Relaxed structures: amorphous SiO2/HfO2 with an oxide layer of 75% Pm and 25% Nb

Each slab has the added oxide between SiO2 below and HfO2 above. Learned potentials melted, quenched and relaxed it. DFT then relaxed only its middle, for up to 12 steps.

A slab (Hf24Nb2O110Pm6Si24), relaxed in r2SCAN:
166
Lattice="10.5 0 0 0 10.5 0 0 0 29" pbc="T T F"
O 7.251 0.693 5.03
O 4.544 0.043 5.114
O 0.292 7.362 5.061
O 9.718 9.804 5.146
O 1.915 9.595 5.186
O 3.735 7.748 5.255
O 5.562 2.706 5.504
O 0.119 4.393 5.479
Si 0.486 8.895 5.63
Si 3.477 9.357 5.636
Si 5.759 1.071 5.667
Si 8.717 0.44 5.762
O 9.642 1.796 5.76
O 4.323 5.068 5.76
Si 0.344 5.976 5.957
Si 3.5 6.407 6.217
Si 5.507 4.121 6.376
O 1.92 6.02 6.435
Si 10.071 3.192 6.473
O 6.832 5.11 6.507
O 9.479 6.137 6.887
O 8.721 3.647 7.238
O 8.28 10.356 7.233
O 5.866 0.78 7.263
O 0.529 8.757 7.265
O 3.595 9.379 7.264
Si 8.234 5.179 7.375
O 4.152 6.838 7.644
O 6.113 8.684 7.65
O 0.654 3.058 7.689
O 5.189 3.599 7.884
Si 6.819 10.139 7.917
Si 4.563 8.34 8.068
O 0.574 0.648 8.261
Si 0.458 9.596 8.637
Si 0.765 2.09 8.946
O 7.965 5.573 8.968
Si 5.336 2.731 9.282
O 2.192 2.532 9.55
O 1.786 9.141 9.475
O 9.692 9.318 9.549
O 4.734 1.187 9.595
O 6.918 2.656 9.57
O 4.477 8.965 9.579
O 6.827 10.225 9.573
O 10.083 2.204 10.005
Si 5.281 10.286 10.159
O 4.456 3.524 10.383
Si 2.852 3.542 10.624
O 2.447 5.113 10.568
Si 8.002 5.637 10.623
Hf 8.365 2.463 10.868
O 6.481 5.67 11.23
Nb 2.35 9.146 11.232
O 8.703 4.305 11.273
O 8.852 6.809 11.329
O 3.268 7.538 11.479
Pm 9.226 8.954 11.629
O 5.098 9.928 11.732
O 2.584 0.432 11.752
Si 2.802 6.018 11.891
O 2.341 3.021 12.075
O 0.886 8.801 12.182
O 6.897 1.985 12.319
O 9.214 1.067 12.416
O 4.188 5.47 12.544
Si 5.724 5.975 12.649
O 5.895 7.607 12.824
O 7.362 9.843 12.776
Si 2.757 1.651 12.851
O 1.578 6.081 12.862
Si 5.863 9.191 12.971
Si 7.776 0.9 13.153
O 4.266 1.705 13.283
Pm 10.096 5.926 13.721
O 6.226 5.18 13.955
O 1.777 1.378 14.111
O 9.106 8.094 14.104
Pm 5.765 2.862 14.277
O 5.433 9.724 14.403
O 7.692 1.298 14.687
O 8.698 4.414 14.661
Pm 9.95 2.482 14.845
O 0.863 4.38 14.956
O 0.256 10.33 15.526
Nb 9.923 8.691 15.663
O 0.571 7.249 15.809
Hf 2.434 0.644 15.946
O 5.45 7.544 15.931
Si 5.174 9.143 15.926
O 4.002 1.791 16.093
O 3.353 4.367 16.11
O 3.525 9.363 16.052
Si 1.759 4.076 16.238
Pm 7.178 5.423 16.165
O 6.431 3.201 16.495
O 1.312 2.499 16.59
O 9.162 2.325 16.867
Pm 3.417 6.829 16.871
O 6.002 9.967 17.062
O 9.036 8.15 17.254
Hf 4.563 3.108 17.531
O 1.423 5.141 17.51
Hf 7.342 1.527 17.666
O 8.945 5.447 17.696
O 1.613 0.215 17.771
O 5.261 5.339 17.77
O 8.876 0.153 17.952
Hf 0.012 6.809 18.081
O 1.81 7.824 18.146
Hf 0.016 1.498 18.157
O 5.406 1.538 18.419
O 4.448 8.05 18.601
O 3.021 3.03 18.756
O 7.821 2.744 19.076
Hf 5.335 9.879 19.142
O 0.15 3.14 19.269
O 6.84 8.172 19.34
Hf 8.82 4.347 19.408
Hf 5.446 6.491 19.404
Hf 8.547 9.232 19.378
Hf 1.689 9.444 19.38
Hf 1.873 4.372 19.47
O 10.307 8.237 19.52
O 7.103 0.196 19.822
O 0.105 5.623 19.818
O 3.493 10.369 19.826
O 0.149 0.288 19.866
O 7.181 5.534 19.905
O 3.502 5.682 19.858
O 1.822 4.277 21.515
O 5.322 4.275 21.513
O 8.819 4.278 21.516
O 1.823 9.528 21.512
O 5.32 9.524 21.513
O 8.819 9.527 21.51
O 1.822 1.554 21.707
O 5.321 1.551 21.708
O 8.82 1.553 21.707
O 1.82 6.802 21.706
O 5.321 6.8 21.707
O 8.82 6.802 21.707
Hf 0.071 0.44 21.994
Hf 3.57 0.437 21.999
Hf 7.07 0.437 21.998
Hf 0.07 5.688 21.999
Hf 3.569 5.686 21.996
Hf 7.069 5.686 21.998
Hf 1.822 3.023 23.099
Hf 5.322 3.022 23.096
Hf 8.821 3.022 23.098
Hf 1.822 8.273 23.095
Hf 5.321 8.27 23.097
Hf 8.821 8.273 23.094
O 0.071 1.874 23.523
O 3.571 1.873 23.525
O 7.071 1.872 23.524
O 0.07 4.316 23.471
O 3.571 4.314 23.469
O 7.068 4.313 23.471
O 0.071 7.125 23.522
O 3.57 7.122 23.521
O 7.071 7.122 23.523
O 0.07 9.566 23.464
O 3.57 9.563 23.47
O 7.071 9.564 23.469

A slab (Hf24Nb2O110Pm6Si24), relaxed in r2SCAN:
166
Lattice="10.5 0 0 0 10.5 0 0 0 29" pbc="T T F"
O 6.674 5.241 5.014
O 9.338 4.465 5.154
O 8.583 6.984 5.243
O 5.724 2.921 5.258
O 5.652 0.36 5.387
O 0.932 2.723 5.53
O 3.814 4.537 5.469
O 0.122 8.522 5.485
O 7.84 9.416 5.482
Si 8.158 5.497 5.643
O 5.369 8.294 5.634
O 1.144 0.239 5.728
Si 5.435 4.437 5.713
O 3.397 1.702 5.821
O 3.029 6.829 5.85
Si 9.041 8.372 5.899
Si 5.002 1.686 6.004
Si 6.322 9.556 6.048
Si 0.051 3.935 6.108
Si 1.845 1.586 6.231
O 1.177 5.092 6.33
Si 1.333 9.261 6.332
Si 2.759 5.348 6.431
O 2.973 9.179 6.375
Si 4.019 7.942 6.466
O 5.596 4.886 7.275
O 8.157 5.403 7.271
O 5.412 1.902 7.549
O 9.838 3.473 7.503
O 8.956 8.503 7.521
O 6.14 9.698 7.665
O 1.737 1.59 7.85
O 4.577 7.365 7.902
O 0.969 8.95 7.889
O 3.217 5.222 8.014
Si 8.679 4.283 8.321
Si 4.744 5.787 8.328
Si 9.995 9.21 8.534
O 9.903 0.354 8.583
O 7.448 3.324 8.779
Si 6.092 2.406 8.926
Si 0.781 1.109 9.067
Si 5.967 9.969 9.249
O 4.328 9.873 9.498
O 6.498 0.99 9.659
O 4.932 3.161 9.692
O 9.262 5 9.65
O 5.331 5.809 9.797
O 1.682 10.433 9.852
O 9.762 8.802 10.103
O 6.768 8.937 10.118
O 0.751 2.243 10.179
Pm 2.868 3.319 10.389
Si 3.133 10.104 10.531
O 8.281 3.151 11.196
Si 8.767 4.692 11.168
O 3.432 1.086 11.286
Si 5.742 5.725 11.378
O 7.446 5.657 11.461
O 2.745 9.065 11.697
Pm 7.968 8.326 11.791
O 5.524 7.194 12.031
Pm 0.39 10.393 12.001
O 4.814 4.648 12.08
O 9.983 4.927 12.199
O 5.657 1.95 12.329
O 2.069 3.96 12.318
O 8.477 0.322 12.38
Nb 7.539 1.93 12.386
Si 4.489 0.881 12.578
O 5.097 9.922 12.562
Si 0.608 4.014 13.04
O 9.957 8.672 13.036
Hf 4.186 8.162 13.139
O 0.017 2.548 13.326
O 2.742 6.837 13.823
O 3.609 1.246 13.857
O 7.648 2.869 13.89
O 1.303 0.003 14.028
Pm 3.851 4.413 14.169
O 1.026 4.871 14.392
O 8.121 7.643 14.412
O 5.347 8.252 14.647
Si 9.62 8.275 14.583
Si 2.567 0.516 14.912
O 5.756 5.429 14.857
Si 1.618 6.337 14.934
O 0.334 7.304 15.096
Pm 10.218 1.395 15.33
O 4.962 2.968 15.44
Hf 6.807 3.696 15.687
Hf 6.525 7.111 15.726
O 9.519 9.547 15.652
O 1.99 1.772 15.786
O 3.251 9.877 15.801
O 8.409 2.363 16.191
O 2.516 5.917 16.213
O 7.764 5.453 16.325
O 4.834 7.438 17.231
O 7.682 7.954 17.312
Pm 3.651 2.278 17.405
O 5.113 0.553 17.559
O 6.626 3.242 17.625
O 10.143 0.838 17.651
O 4.366 4.482 17.703
Hf 9.083 9.397 17.702
O 10.137 7.592 17.798
Hf 3.933 9.404 17.786
O 9.585 4.174 17.973
Hf 8.629 6.071 18.017
Nb 3.615 6.163 18.071
Hf 8.477 2.311 18.231
O 2.474 0.174 18.392
O 7.758 0.253 18.465
O 2.619 7.969 18.522
O 1.764 2.701 18.778
O 1.839 5.672 18.931
O 7.21 5.59 19.19
Hf 0.888 0.873 19.264
Hf 5.875 4.149 19.319
Hf 0.55 4.161 19.341
Hf 5.973 0.774 19.375
Hf 0.849 7.531 19.358
O 10.3 9.452 19.557
O 4.628 2.38 19.685
O 4.473 5.869 19.743
O 4.776 9.615 19.684
O 9.938 2.382 19.82
O 7.21 2.494 19.802
O 9.958 6.006 19.816
O 0.616 0.692 21.439
O 5.864 0.684 21.434
O 0.609 4.201 21.436
O 5.858 4.187 21.43
O 0.617 7.707 21.446
O 5.865 7.683 21.437
O 3.334 0.691 21.631
O 8.585 0.691 21.635
O 3.329 4.19 21.622
O 8.581 4.197 21.629
O 3.335 7.693 21.634
O 8.587 7.695 21.641
Hf 4.445 2.441 21.911
Hf 9.694 2.446 21.916
Hf 4.449 5.94 21.913
Hf 9.699 5.945 21.925
Hf 4.45 9.441 21.918
Hf 9.703 9.446 21.93
Hf 1.861 0.694 23.024
Hf 7.111 0.689 23.022
Hf 1.861 4.194 23.019
Hf 7.107 4.19 23.017
Hf 1.867 7.695 23.029
Hf 7.112 7.688 23.026
O 3.005 2.445 23.441
O 5.81 2.441 23.388
O 8.252 2.442 23.441
O 0.561 2.453 23.39
O 0.568 5.949 23.399
O 3.011 5.94 23.44
O 5.814 5.933 23.391
O 3.01 9.446 23.446
O 5.815 9.437 23.395
O 0.567 9.453 23.41
O 8.257 5.938 23.45
O 8.257 9.442 23.452

A slab (Hf24Nb2O110Pm6Si24), relaxed in r2SCAN:
166
Lattice="10.5 0 0 0 10.5 0 0 0 29" pbc="T T F"
O 9.456 5.36 5.072
O 6.75 5.894 5.093
O 4.896 7.964 5.067
O 4.37 0.25 5.368
O 0.571 7.324 5.368
O 1.628 4.806 5.454
O 4.18 5.397 5.525
O 2.514 9.02 5.469
Si 5.356 6.507 5.686
O 6.089 2.103 5.834
O 3.513 2.834 5.813
Si 0.357 5.767 5.807
Si 4.083 9.208 5.792
O 0.042 10.028 5.822
Si 8.049 5.33 5.898
Si 1.043 8.726 6.028
Si 3.06 4.377 6.126
Si 4.574 1.642 6.186
O 7.927 3.803 6.407
O 8.487 1.21 6.603
Si 7.349 2.369 6.815
Si 9.803 0.37 7.026
O 8.207 6.273 7.219
O 5.62 6.753 7.269
O 0.142 5.611 7.428
O 4.476 9.098 7.373
O 1.114 8.47 7.62
O 0.369 1.413 7.73
O 2.906 4.525 7.75
O 4.504 1.344 7.79
Si 4.758 7.742 8.206
O 9.441 9.755 8.154
Si 9.351 6.058 8.333
O 6.717 10.23 8.322
O 6.78 2.412 8.351
O 3.315 7.041 8.373
Si 5.857 1.089 8.688
Si 0.017 8.71 8.778
Si 3.105 5.547 8.984
Si 0.2 2.047 9.246
O 9.62 7.434 9.162
O 9.224 2.678 9.439
O 1.329 3.14 9.62
O 8.974 5.202 9.618
O 5.467 8.242 9.55
O 4.485 5.148 9.77
Si 6.464 9.527 9.804
O 1.872 5.552 10.044
O 0.927 8.964 10.058
O 5.681 0.541 10.262
O 6.965 4.241 10.309
O 0.418 0.96 10.414
Si 8.669 3.787 10.546
O 7.597 9.014 10.749
Si 1.257 4.241 10.826
Si 5.639 4.87 10.863
Si 0.75 10.104 11.167
O 10.242 4.264 11.419
O 5.986 6.33 11.626
Pm 8.802 7.257 11.66
O 8.213 2.985 11.908
O 4.939 3.9 12.028
O 4.247 8.491 12.008
O 9.934 9.645 11.961
O 2.138 10.207 11.964
O 2.275 3.917 12.066
Si 4.887 7.097 12.562
O 0.372 7.066 12.689
O 3.664 6.042 12.844
Si 3.423 9.692 12.757
Pm 6.322 1.853 12.915
Si 3.585 4.376 12.909
O 4.352 0.438 13.249
Si 9.081 9.921 13.346
O 8.268 0.796 13.367
O 8.237 8.538 13.462
O 8.763 5.886 13.836
Pm 9.116 3.277 13.993
O 5.466 7.37 14.056
Nb 0.1 6.382 14.346
O 3.039 9.181 14.258
O 6.935 3.379 14.411
O 3.674 3.861 14.408
O 10.292 9.958 14.434
O 0.491 4.563 14.698
O 1.932 6.757 15.207
O 5.749 1.04 15.277
Hf 3.804 7.418 15.326
Nb 4.074 0.168 15.355
Pm 7.543 7.38 15.436
O 2.581 1.189 15.764
O 9.793 7.297 15.896
O 7.824 9.704 15.947
O 9.442 1.878 15.958
Pm 2.272 4.67 16.245
Hf 9.768 10.388 16.246
Pm 5.802 3.883 16.312
O 4.333 5.88 16.338
O 4.577 9.033 16.257
O 7.378 5.44 16.837
Hf 6.699 0.441 17.117
O 4.478 0.804 17.422
O 7.24 2.316 17.4
O 0.442 9.146 17.471
O 3.754 3.329 17.602
O 0.494 1 17.651
Hf 2.408 1.714 17.753
O 1.037 6.02 17.84
O 1.05 3.331 17.896
Hf 10.15 7.445 17.93
Hf 9.241 2.264 18.009
O 8.111 7.625 17.951
O 8.533 0.176 18.137
O 9.113 4.085 18.823
Hf 7.598 5.549 18.823
O 6.109 9.683 18.758
O 5.957 4.474 18.95
O 2.474 10.23 18.95
Hf 0.656 4.774 19.326
Hf 0.461 10.309 19.312
Hf 4.473 0.199 19.356
Hf 4.264 3.708 19.594
Hf 7.709 8.774 19.557
O 2.651 4.829 19.674
O 9.711 6.322 19.714
O 9.733 8.805 19.729
O 5.699 1.691 19.819
O 3.023 1.937 19.754
O 6.552 7.085 19.849
O 9.91 1.502 19.851
O 0.92 0.134 21.427
O 4.43 0.134 21.428
O 7.92 0.133 21.431
O 0.92 5.385 21.427
O 4.427 5.385 21.429
O 7.92 5.382 21.431
O 0.919 2.658 21.62
O 4.422 2.659 21.622
O 7.919 2.658 21.628
O 0.921 7.909 21.619
O 4.424 7.909 21.623
O 7.922 7.908 21.625
Hf 2.671 1.545 21.911
Hf 6.17 1.542 21.916
Hf 9.669 1.543 21.914
Hf 2.672 6.795 21.911
Hf 6.173 6.792 21.915
Hf 9.671 6.794 21.913
Hf 0.921 4.129 23.009
Hf 4.422 4.129 23.011
Hf 7.92 4.128 23.014
Hf 0.923 9.379 23.009
Hf 4.425 9.379 23.012
Hf 7.923 9.378 23.014
O 2.673 0.171 23.38
O 6.172 0.169 23.39
O 9.671 0.171 23.386
O 2.669 2.981 23.435
O 6.168 2.978 23.441
O 9.672 2.981 23.438
O 2.67 5.421 23.381
O 6.171 5.419 23.388
O 9.669 5.421 23.385
O 2.672 8.231 23.436
O 6.173 8.228 23.441
O 9.674 8.23 23.437

A slab (Hf24Nb2O110Pm6Si24), relaxed in r2SCAN:
166
Lattice="10.5 0 0 0 10.5 0 0 0 29" pbc="T T F"
O 3.771 7.743 5.098
O 9.585 5.311 5.202
O 9.465 2.635 5.325
O 9.933 0.17 5.376
O 1.26 6.575 5.375
O 5.697 9.625 5.379
O 1.648 9.165 5.476
O 7.476 1.032 5.739
Si 2.315 7.725 5.795
O 9.752 8.157 5.755
Si 10.224 6.617 5.94
O 6.062 6.858 5.87
Si 5.131 8.196 5.885
Si 9.016 1.282 6.093
O 4.958 1.707 6.076
Si 9.757 3.975 6.13
Si 0.182 9.459 6.092
Si 6.038 0.501 6.202
O 5.662 4.224 6.444
O 0.708 3.971 6.847
Si 4.71 3.021 7.014
O 3.136 3.356 7.042
Si 5.891 5.716 7.044
O 8.655 4.036 7.319
O 2.402 7.455 7.405
O 9.818 6.382 7.511
O 4.741 8.423 7.456
O 9.345 1.273 7.713
O 0.458 9.829 7.668
O 6.136 0.165 7.761
Si 1.774 3.389 7.912
O 4.539 5.926 7.935
O 7.151 5.95 8.033
Si 8.667 5.42 8.152
Si 3.788 7.325 8.212
O 1.317 1.88 8.343
Si 0.189 0.711 8.502
O 5.104 2.772 8.558
Si 5.936 1.357 9.002
O 1.789 4.278 9.244
O 9.139 5.136 9.676
O 3.569 7.709 9.734
O 7.311 1.352 9.813
O 10.341 0.152 9.973
O 4.931 1.253 10.404
Pm 0.332 4.453 10.857
O 5.582 3.995 11.177
Si 3.209 7.282 11.219
O 1.611 6.937 11.339
Si 4.752 2.595 11.379
O 1.008 1.682 11.505
Si 10.486 0.404 11.569
O 3.219 2.993 11.63
O 4.202 6.125 11.713
O 8.854 8.042 11.692
Pm 7.053 0.555 11.849
O 3.56 8.6 12.118
Si 5.49 5.264 12.199
O 6.859 6.146 12.173
O 6.346 8.68 12.184
O 9.121 0.82 12.278
Nb 0.117 7.56 12.444
O 0.6 9.623 12.403
Si 2.027 2.372 12.565
Si 7.563 7.55 12.563
O 10.062 5.894 12.653
O 5.45 2.043 12.75
Si 4.893 8.785 12.994
O 1.16 3.596 13.128
O 2.671 1.279 13.551
O 5.237 4.83 13.748
O 4.924 10.226 13.698
O 8.071 7.727 14.088
O 1.026 7.659 14.188
O 2.876 5.779 14.318
O 4.923 7.836 14.29
Hf 4.529 1.701 14.56
Si 4.097 4.861 14.914
Pm 1.55 10.034 14.874
O 8.823 2.987 14.996
O 3.527 3.352 15.081
Si 1.944 6.761 15.201
Pm 0.449 3.496 15.345
O 6.248 2.167 15.443
O 6.786 10.009 15.388
O 0.561 1.319 15.459
Nb 5.173 9.222 15.71
O 9.995 9.369 15.847
O 3.765 0.259 15.876
Si 7.553 3.016 15.928
Hf 8.248 8.603 15.931
O 2.87 7.777 16.09
O 7.1 4.548 16.208
O 1.146 5.784 16.247
O 4.499 5.396 16.412
O 6.282 7.797 16.431
Pm 10.112 0.718 17.442
O 7.944 2.247 17.44
Hf 6.561 6.019 17.359
O 8.53 7.035 17.402
O 9.905 4.09 17.569
O 1.643 10.034 17.573
O 1.583 2.21 17.713
O 5.073 9.714 17.682
O 8.052 9.887 17.671
Hf 3.04 6.443 17.832
O 4.881 1.913 17.89
Hf 3.112 0.877 18.073
Hf 10.185 6.064 18.182
O 1.23 7.342 18.174
Hf 6.549 0.808 18.254
O 4.918 6.723 18.411
O 2.638 4.734 18.719
O 6.995 4.782 18.907
Pm 4.84 3.723 19.247
Hf 1.229 3.35 19.326
Hf 8.539 3.482 19.259
Hf 4.988 8.579 19.435
Hf 8.372 8.753 19.429
Hf 1.45 8.953 19.362
O 10.136 9.84 19.392
O 3.247 10.013 19.566
O 10.058 2.114 19.695
O 3 2.222 19.809
O 6.799 2.196 19.767
O 10.167 4.779 19.803
O 9.822 7.318 19.805
O 3.108 7.492 19.765
O 6.755 7.489 19.809
O 6.579 10.01 19.762
O 1.364 3.323 21.466
O 4.869 3.322 21.459
O 8.368 3.323 21.462
O 1.369 8.573 21.476
O 4.871 8.574 21.476
O 8.372 8.576 21.477
O 1.368 0.796 21.663
O 4.868 0.794 21.662
O 8.368 0.795 21.67
O 1.37 6.048 21.663
O 4.87 6.048 21.659
O 8.369 6.05 21.664
Hf 3.118 1.912 21.946
Hf 6.618 1.91 21.948
Hf 10.117 1.913 21.952
Hf 3.12 7.165 21.957
Hf 6.619 7.165 21.956
Hf 10.12 7.166 21.958
Hf 1.368 4.576 23.05
Hf 4.868 4.575 23.044
Hf 8.367 4.574 23.048
Hf 1.368 9.83 23.058
Hf 4.868 9.829 23.059
Hf 8.368 9.827 23.062
O 3.119 3.283 23.415
O 6.617 3.281 23.417
O 10.115 3.283 23.423
O 3.118 8.535 23.43
O 6.62 8.533 23.432
O 10.121 8.535 23.433
O 3.118 0.479 23.48
O 6.615 0.476 23.484
O 10.119 0.478 23.484
O 3.12 5.723 23.477
O 6.616 5.722 23.477
O 10.118 5.723 23.478

A slab (Hf24Nb2O110Pm6Si24), relaxed in r2SCAN:
166
Lattice="10.5 0 0 0 10.5 0 0 0 30" pbc="T T F"
O 0.125 0.099 5.468
O 0.422 7.996 5.526
O 2.744 9.601 5.675
O 8.546 9.056 5.772
O 8.246 1.367 5.892
Si 1.164 9.407 5.934
O 8.871 6.288 6.035
O 7.656 3.997 6.077
Si 9.131 0.048 6.175
Si 9.46 7.758 6.255
O 4.395 0.877 6.625
O 6.388 6.367 6.612
O 4.925 8.612 6.69
Si 7.702 5.45 6.811
Si 7.792 2.586 6.882
Si 3.871 9.848 6.86
O 3.899 6.18 7.332
O 3.931 3.467 7.436
Si 5.206 7.167 7.373
O 6.352 2.299 7.536
O 1.158 9.436 7.545
Si 4.771 2.083 7.668
O 9.299 10.493 7.804
O 9.624 7.905 7.891
O 8.867 2.793 8.093
Si 3.706 4.853 8.268
O 7.91 5.144 8.417
Si 10.282 9.322 8.352
O 3.472 9.816 8.447
O 5.641 7.363 8.938
O 2.251 5.004 8.967
O 4.45 1.598 9.181
Si 8.786 3.986 9.204
O 10.343 4.247 9.5
O 4.9 4.957 9.495
Si 3.72 0.237 9.719
O 10.22 9.61 9.941
Si 1.199 4.79 10.183
Si 5.687 6.34 10.246
O 2.265 0.402 10.444
O 7.961 3.675 10.553
O 0.865 6.308 10.575
O 9.406 1.593 10.781
O 7.248 6.621 10.782
O 4.666 10.063 10.83
Si 9.642 0.055 11.149
O 2.012 4.037 11.367
O 1.692 8.468 11.649
Si 8.837 2.85 11.678
O 4.934 6.202 11.687
O 8.206 10.048 11.726
Pm 4.15 3.895 11.85
Si 0.619 7.272 11.793
O 9.547 7.676 11.766
Si 1.85 10.072 11.802
O 4.808 1.844 12.137
Si 8.11 7.016 12.098
O 10.035 3.757 12.185
O 0.359 0.027 12.255
Si 4.585 0.288 12.32
O 3.054 10.394 12.845
O 7.879 2.378 12.892
O 8.346 5.752 13.065
O 7.335 8.086 13.105
Si 7.367 9.754 13.08
O 5.756 9.982 13.102
O 0.884 6.492 13.211
Pm 0.792 3.902 13.916
O 3.203 3.355 13.992
O 3.057 7.529 14.213
O 8.009 0.036 14.33
O 10.3 1.813 14.297
Pm 5.2 7.262 14.284
Si 8.229 5.354 14.634
Si 1.568 7.2 14.569
Nb 8.462 1.951 14.735
O 6.596 5.215 14.801
O 9.088 4.02 14.915
O 4.28 0.949 14.958
O 0.632 8.462 15.101
Si 3.408 2.285 15.193
O 6.891 2.759 15.748
O 1.15 6.071 15.684
O 8.716 6.499 15.67
O 5.638 8.764 15.788
Pm 0.521 0.17 15.965
O 1.994 2.023 15.962
O 4.494 5.768 16.008
Nb 5.558 4.366 16.285
O 4.257 2.969 16.44
O 9.095 1.356 16.472
Hf 4.737 10.26 16.494
Hf 10.229 7.324 16.665
O 2.879 9.543 16.712
O 9.424 9.101 17.307
O 6.419 0.211 17.882
Pm 7.674 2.31 17.936
O 6.554 4.548 17.878
O 1.159 0.403 18.316
Pm 2.46 2.437 18.339
O 1.353 7.577 18.267
O 1.299 4.412 18.426
O 9.527 6.671 18.431
O 3.937 0.496 18.462
O 3.934 4.367 18.521
O 3.951 7.606 18.63
Hf 7.862 9.461 18.63
O 6.945 7.589 18.677
Hf 2.604 9.284 18.711
Hf 2.642 5.94 18.888
O 8.905 3.946 18.979
Hf 7.821 5.75 19.014
O 8.756 0.775 19.249
O 6.24 2.39 19.832
Hf 0.02 0.424 20.013
Hf 5.192 0.62 20.029
Hf 0.053 4.27 20.011
O 0.648 2.35 20.147
Hf 5.079 4.045 20.104
Hf -0.001 7.558 20.065
Hf 5.337 7.665 20.084
O 6.373 9.483 20.229
O 6.31 5.722 20.336
O 1.174 9.232 20.269
O 1.221 5.968 20.401
O 9.089 9.088 20.382
O 3.757 2.368 20.505
O 3.843 9.373 20.497
O 3.802 5.862 20.569
O 9.083 5.889 20.645
O 4.934 0.582 22.175
O 10.186 0.583 22.186
O 4.934 4.089 22.18
O 10.185 4.085 22.188
O 4.933 7.581 22.177
O 10.186 7.58 22.187
O 2.407 0.582 22.373
O 7.659 0.583 22.377
O 2.404 4.085 22.367
O 7.66 4.083 22.377
O 2.404 7.579 22.373
O 7.658 7.583 22.379
Hf 3.523 2.334 22.655
Hf 8.776 2.333 22.667
Hf 3.524 5.833 22.659
Hf 8.776 5.835 22.671
Hf 3.522 9.331 22.657
Hf 8.774 9.333 22.669
Hf 0.941 0.581 23.768
Hf 6.184 0.582 23.761
Hf 0.942 4.082 23.768
Hf 6.188 4.083 23.764
Hf 0.939 7.58 23.771
Hf 6.184 7.582 23.765
O 4.891 2.334 24.129
O 10.146 2.333 24.142
O 4.89 5.841 24.138
O 10.143 5.838 24.147
O 4.891 9.334 24.13
O 10.147 9.334 24.14
O 2.089 2.335 24.184
O 7.332 2.333 24.188
O 2.088 5.828 24.191
O 7.332 5.831 24.192
O 2.089 9.329 24.19
O 7.333 9.333 24.193
